Relaxed structures: I4/m Hf5Te4(100) on F-43m CdS(110)

2 cells of Hf5Te4(100) on 3 of CdS(110), with [001] along [1-1-2]; the film is strained by −4.8% and −4.9% in the plane and +5.0% along its normal. The learned potential PET-MAD placed the film on the substrate, for up to three pairs of terminations. DFT then relaxed up to 6 Å on each side of the interface, with the rest of the substrate held and the rest of the film rigid, and the same atoms of each slab alone.

The interface (33 Cd, 30 Hf, 33 S and 24 Te atoms), relaxed in r2SCAN+rVV10:
120
Lattice="4.1451 5.862 0 -8.2902 5.862 0 0 0 53.76" pbc="T T F"
S -2.065 1.59 6.827
S -6.21 7.452 6.827
S -2.065 7.452 6.827
Cd 0.007 0.443 7.476
Cd -4.138 6.305 7.476
Cd 0.007 6.305 7.476
Cd -2.067 2.965 8.924
Cd 2.078 2.965 8.924
Cd -2.067 8.827 8.924
S -4.14 4.418 9.093
S 0.005 4.418 9.093
S -4.14 10.28 9.093
S -2.069 1.511 11.065
S -6.214 7.373 11.065
S -2.069 7.373 11.065
Cd 0.003 0.048 11.159
Cd -4.142 5.91 11.159
Cd 0.003 5.91 11.159
Cd -2.072 2.931 13.169
Cd 2.072 2.931 13.169
S -4.145 4.396 13.169
S 0 4.397 13.169
Cd -2.072 8.793 13.169
S -4.145 10.258 13.169
Cd 0 0 15.242
S -2.073 1.466 15.242
Cd -4.145 5.862 15.242
Cd 0 5.862 15.242
S -6.218 7.327 15.242
S -2.073 7.328 15.242
Cd -2.072 2.931 17.314
Cd 2.072 2.931 17.314
S -4.145 4.396 17.314
S 0 4.397 17.314
Cd -2.072 8.793 17.314
S -4.145 10.258 17.314
Cd 0 0 19.387
S -2.073 1.466 19.387
Cd -4.145 5.862 19.387
Cd 0 5.862 19.387
S -6.218 7.327 19.387
S -2.073 7.328 19.387
Cd -2.072 2.931 21.459
Cd 2.072 2.931 21.459
S -4.145 4.396 21.459
S 0 4.397 21.459
Cd -2.072 8.793 21.459
S -4.145 10.258 21.459
S -6.208 7.27 23.396
Cd 0.008 0.012 23.474
Cd -0.024 5.921 23.483
S -2.054 1.485 23.583
Cd -4.132 5.821 23.593
S -2.101 7.362 23.606
Cd 1.959 2.993 25.382
S -4.219 10.179 25.471
S -4.112 4.287 25.628
S -0.046 4.502 25.639
Cd -2.036 2.887 25.72
Cd -2.122 8.803 25.741
S -6.128 6.948 26.905
Cd -0.141 0.289 27.161
Cd 0.101 6.274 27.388
Cd -4.004 5.439 27.902
S -2.091 7.362 27.929
S -2.014 1.657 27.974
Te -3.608 10.224 29.565
Te -5.931 7.528 29.67
Hf -3.172 7.427 30.301
Hf -5.124 4.894 30.587
Hf 0.342 0.768 31.388
Hf 2.488 3.867 31.39
Te -0.747 8.19 31.851
Te -2.736 5.257 32.1
Hf -3.196 9.944 32.639
Hf -5.27 7.069 32.671
Te 0.495 2.963 33.212
Te 2.544 5.917 33.289
Hf -4.676 4.367 34.038
Hf -2.542 7.367 34.043
Hf -5.364 9.298 34.744
Hf -7.433 6.388 34.753
Te -2.566 2.925 35.144
Te -0.484 5.85 35.154
Te -4.803 6.717 35.769
Te -2.73 9.648 35.769
Hf 0.077 3.259 36.135
Hf 2.15 6.19 36.135
Hf -2.699 5.212 36.827
Hf -0.627 8.143 36.827
Te 0.362 0.858 37.695
Te 2.435 3.789 37.695
Hf -2.118 2.611 38.254
Hf -0.045 5.542 38.254
Te -4.599 4.359 38.809
Te -2.526 7.29 38.809
Hf 0.538 2.935 39.678
Hf 2.61 5.866 39.678
Hf -2.242 4.894 40.368
Hf -0.17 7.825 40.368
Te -5.652 7.297 40.735
Te -3.58 10.228 40.735
Te -1.689 2.307 41.339
Te 0.383 5.238 41.339
Hf -5.066 4.688 41.728
Hf -2.994 7.619 41.728
Hf 0.396 0.824 42.419
Hf 2.469 3.755 42.419
Te -2.66 5.182 43.299
Te -0.588 8.113 43.299
Hf -5.194 6.975 43.782
Hf -3.121 9.906 43.782
Te 0.57 2.899 44.441
Te 2.643 5.83 44.441
Hf -4.715 4.435 45.132
Hf -2.642 7.366 45.132
Hf -7.252 6.231 45.722
Hf -5.179 9.162 45.722
Te -4.714 6.635 46.999
Te -2.641 9.566 46.999

The strained slab of I4/m Hf5Te4(100) alone (30 Hf and 24 Te atoms), relaxed in r2SCAN+rVV10:
54
Lattice="4.1451 5.862 0 -8.2902 5.862 0 0 0 30.72" pbc="T T F"
Te -5.782 7.397 6.659
Te -3.709 10.328 6.659
Hf -5.257 4.829 7.835
Hf -3.185 7.76 7.835
Hf 0.374 0.847 8.478
Hf 2.446 3.778 8.478
Te -2.761 5.262 9.169
Te -0.689 8.193 9.169
Hf -5.296 7.055 9.782
Hf -3.224 9.986 9.782
Te 0.465 2.98 10.346
Te 2.538 5.911 10.346
Hf -4.655 4.404 11.18
Hf -2.582 7.335 11.18
Hf -7.452 6.38 11.843
Hf -5.379 9.312 11.843
Te -2.57 2.921 12.27
Te -0.498 5.852 12.27
Te -4.818 6.72 12.879
Te -2.745 9.651 12.879
Hf 0.062 3.263 13.245
Hf 2.135 6.194 13.245
Hf -2.714 5.215 13.937
Hf -0.642 8.146 13.937
Te 0.347 0.862 14.805
Te 2.42 3.792 14.805
Hf -2.133 2.614 15.364
Hf -0.06 5.545 15.364
Te -4.614 4.362 15.919
Te -2.542 7.293 15.919
Hf 0.523 2.938 16.787
Hf 2.595 5.869 16.787
Hf -2.257 4.897 17.478
Hf -0.185 7.828 17.478
Te -5.667 7.3 17.845
Te -3.595 10.231 17.845
Te -1.705 2.31 18.449
Te 0.368 5.241 18.449
Hf -5.082 4.691 18.837
Hf -3.009 7.622 18.837
Hf 0.381 0.827 19.529
Hf 2.454 3.758 19.529
Te -2.675 5.185 20.409
Te -0.603 8.116 20.409
Hf -5.209 6.978 20.892
Hf -3.136 9.909 20.892
Te 0.555 2.902 21.551
Te 2.627 5.833 21.551
Hf -4.73 4.438 22.242
Hf -2.657 7.369 22.242
Hf -7.267 6.234 22.832
Hf -5.194 9.165 22.832
Te -4.729 6.638 24.109
Te -2.656 9.569 24.109
